Relaxed structures: CuInGa4Se8

One point defect at a time was put into CuInGa4Se8: Ga interstitial; H interstitial. The perfect cell has 28 atoms. Its lattice was held, and the atoms relaxed.

CuInGa4Se8 (P-42m), relaxed in r2SCAN+D4:
{"group": "P-42m", "cell": {"a": 5.463, "c": 11.363}, "sites": [["Cu", "1a", 0, 0, 0], ["Ga", "4m", 0, 0.5, 0.2376], ["In", "1b", 0.5, 0.5, 0.5], ["Se", "4n", 0.2221, 0.2221, 0.6276], ["Se", "4n", 0.2627, 0.2627, 0.1142]]}

A neutral Ga interstitial in CuInGa4Se8 (P-42m), 28-atom cell, relaxed in r2SCAN:
29
Lattice="-5.4897 5.4897 0 -5.4897 -5.4897 0 5.4897 0 11.4574" pbc="T T T"
Se -7.209 0.526 0.788
Se -1.428 1.752 1.414
Se -4.744 4.038 1.395
Se -3.857 -1.398 1.499
Ga -7.963 -1.411 1.904
Ga -2.305 -3.387 2.425
Ga -2.753 0.286 2.939
Ga -5.367 -2.645 2.955
Ga -5.81 3.057 3.27
Se -6.826 -1.129 4.142
Se -3.951 -4.148 4.162
Se -4.322 1.44 4.421
Se -1.307 -0.68 4.696
In -2.585 2.794 5.803
In -2.767 -2.533 5.871
Se -1.256 -4.285 7.076
Se 1.286 -1.17 7.132
Se -4.319 -1.119 7.367
Se -1.107 1.356 7.376
Ga 0.094 -2.826 8.516
Ga 2.742 0.077 8.699
Ga -2.662 0.034 8.806
Ga 0.013 2.857 8.94
Se -1.281 -1.561 9.969
Se -4.025 1.53 10.111
Se 1.559 1.514 10.214
Se -1.529 4.168 10.223
Cu 0.327 -0.231 11.188
Cu -0.112 -5.24 11.318

A neutral Ga interstitial in CuInGa4Se8 (P-42m), 28-atom cell, relaxed in PBEsol:
29
Lattice="-5.4515 5.4515 0 -5.4515 -5.4515 0 5.4515 0 11.2669" pbc="T T T"
Se -7.154 0.548 0.71
Se -4.722 3.957 1.283
Se -3.803 -1.4 1.449
Se -1.42 1.734 1.36
Ga -7.908 -1.393 1.837
Ga -2.307 -3.38 2.406
Ga -5.335 -2.62 2.935
Ga -2.707 0.273 2.893
Ga -5.748 3.026 3.212
Se -3.943 -4.189 4.106
Se -6.804 -1.048 4.07
Se -4.296 1.389 4.389
Se -1.239 -0.65 4.639
In -2.566 2.804 5.72
In -2.751 -2.516 5.793
Se -1.206 -4.315 6.914
Se 1.227 -1.125 6.985
Se -4.343 -1.057 7.233
Se -1.07 1.33 7.24
Ga 0.097 -2.829 8.367
Ga 2.712 0.087 8.55
Ga -2.65 0.033 8.672
Ga 0.003 2.858 8.817
Se -1.284 -1.581 9.84
Se -3.971 1.548 9.998
Se 1.577 1.535 10.093
Se -1.564 4.136 10.106
Cu 0.344 -0.24 10.974
Cu -0.122 -5.189 11.123

A neutral Ga interstitial in CuInGa4Se8 (P-42m), 28-atom cell, relaxed in r2SCAN+D4:
29
Lattice="-5.4635 5.4635 0 -5.4635 -5.4635 0 5.4635 0 11.3633" pbc="T T T"
Se -7.168 0.543 0.761
Se -1.432 1.736 1.391
Se -4.719 4.018 1.381
Se -3.839 -1.404 1.481
Ga -7.913 -1.394 1.876
Ga -2.297 -3.373 2.409
Ga -5.349 -2.647 2.936
Ga -2.739 0.274 2.912
Ga -5.776 3.034 3.251
Se -3.937 -4.159 4.131
Se -6.78 -1.1 4.111
Se -4.299 1.422 4.401
Se -1.297 -0.678 4.672
In -2.769 -2.527 5.823
In -2.562 2.794 5.755
Se -1.25 -4.275 7.003
Se 1.27 -1.15 7.062
Se -4.313 -1.1 7.301
Se -1.087 1.351 7.313
Ga 0.093 -2.815 8.433
Ga 2.723 0.081 8.631
Ga -2.648 0.037 8.732
Ga 0.012 2.852 8.879
Se -1.282 -1.565 9.889
Se -4.002 1.533 10.033
Se 1.561 1.522 10.149
Se -1.536 4.145 10.155
Cu 0.336 -0.241 11.084
Cu -0.116 -5.206 11.227

A neutral H interstitial in CuInGa4Se8 (P-42m), 28-atom cell, relaxed in r2SCAN:
{"group": "Imm2", "cell": {"a": 7.764, "b": 7.764, "c": 22.915}, "sites": [["Cu", "2a", 0, 0, 0.0018], ["Cu", "2a", 0, 0, 0.4935], ["Ga", "8e", 0.2485, 0.2488, 0.3842], ["Ga", "8e", 0.2491, 0.2428, 0.1227], ["H", "2b", 0, 0.5, 0.0554], ["In", "2b", 0, 0.5, 0.2544], ["In", "2b", 0, 0.5, 0.7549], ["Se", "4c", 0.2148, 0, 0.318], ["Se", "4c", 0.2228, 0, 0.8176], ["Se", "4c", 0.2315, 0.5, 0.0603], ["Se", "4c", 0.2391, 0.5, 0.5588], ["Se", "4d", 0, 0.2217, 0.6866], ["Se", "4d", 0, 0.2239, 0.1891], ["Se", "4d", 0, 0.2611, 0.9451], ["Se", "4d", 0, 0.2699, 0.4467]]}

A neutral H interstitial in CuInGa4Se8 (P-42m), 28-atom cell, relaxed in PBEsol:
{"group": "Imm2", "cell": {"a": 7.71, "b": 7.71, "c": 22.534}, "sites": [["Cu", "2a", 0, 0, 0.0022], ["Cu", "2a", 0, 0, 0.4935], ["Ga", "8e", 0.2491, 0.249, 0.3845], ["Ga", "8e", 0.2494, 0.2422, 0.1226], ["H", "2b", 0, 0.5, 0.0533], ["In", "2b", 0, 0.5, 0.2547], ["In", "2b", 0, 0.5, 0.7549], ["Se", "4c", 0.2097, 0, 0.3167], ["Se", "4c", 0.2156, 0, 0.8166], ["Se", "4c", 0.2329, 0.5, 0.0586], ["Se", "4c", 0.2341, 0.5, 0.5563], ["Se", "4d", 0, 0.2161, 0.6882], ["Se", "4d", 0, 0.2182, 0.1902], ["Se", "4d", 0, 0.2651, 0.9475], ["Se", "4d", 0, 0.2736, 0.4485]]}

A neutral H interstitial in CuInGa4Se8 (P-42m), 28-atom cell, relaxed in r2SCAN+D4:
{"group": "Imm2", "cell": {"a": 7.726, "b": 7.726, "c": 22.727}, "sites": [["Cu", "2a", 0, 0, 0.0019], ["Cu", "2a", 0, 0, 0.494], ["Ga", "8e", 0.2486, 0.2487, 0.3842], ["Ga", "8e", 0.2495, 0.2427, 0.1227], ["H", "2b", 0, 0.5, 0.055], ["In", "2b", 0, 0.5, 0.2544], ["In", "2b", 0, 0.5, 0.755], ["Se", "4c", 0.2131, 0, 0.3175], ["Se", "4c", 0.2209, 0, 0.8172], ["Se", "4c", 0.2319, 0.5, 0.0599], ["Se", "4c", 0.2372, 0.5, 0.5582], ["Se", "4d", 0, 0.2201, 0.6871], ["Se", "4d", 0, 0.2225, 0.1894], ["Se", "4d", 0, 0.2628, 0.9456], ["Se", "4d", 0, 0.2711, 0.4471]]}
